Relaxed structures from a DFT study of the gas-phase abstraction Ru(cymene)(tmm) + OH → Ru(cyclo[C(C(CH3)2)CHCHC(CH3)CHCH])(tmm) + H2O; cymene: p-cymene, tmm: trimethylenemethane

They can include metastable forms and fragments. Learned potentials proposed many of the starting structures.

The reactants' complex (14 C, 21 H, 1 O and 1 Ru atoms, doublet), relaxed in ωB97X-D3(BJ):
37
pbc="F F F"
Ru 0.959 0.872 -1.385
C 1.589 0.471 -3.359
H 2.476 -0.164 -3.461
H 1.545 1.309 -4.063
C 0.341 -0.159 -2.972
C -0.703 0.791 -2.684
H -0.799 1.676 -3.322
H -1.635 0.438 -2.227
C 0.494 -1.121 -1.911
H 1.366 -1.784 -1.92
H -0.401 -1.531 -1.431
C -2.443 2.789 -0.13
H -3.518 2.558 -0.141
H -2.287 3.681 0.498
H -2.138 3.055 -1.156
C -1.632 1.623 0.373
C -2.2 0.394 0.656
H -3.278 0.257 0.526
C -1.419 -0.694 1.11
H -1.917 -1.645 1.317
C -0.053 -0.571 1.291
C 0.835 -1.692 1.807
H 1.791 -1.603 1.262
C 1.126 -1.492 3.302
H 1.568 -0.502 3.497
H 1.828 -2.258 3.672
H 0.196 -1.566 3.888
C 0.279 -3.092 1.541
H -0.636 -3.283 2.126
H 1.016 -3.856 1.833
H 0.04 -3.237 0.476
C 0.544 0.689 1.007
H 1.597 0.854 1.254
C -0.229 1.768 0.555
H 0.233 2.755 0.459
O 2.393 2.037 -0.819
H 3.073 2.233 -1.47
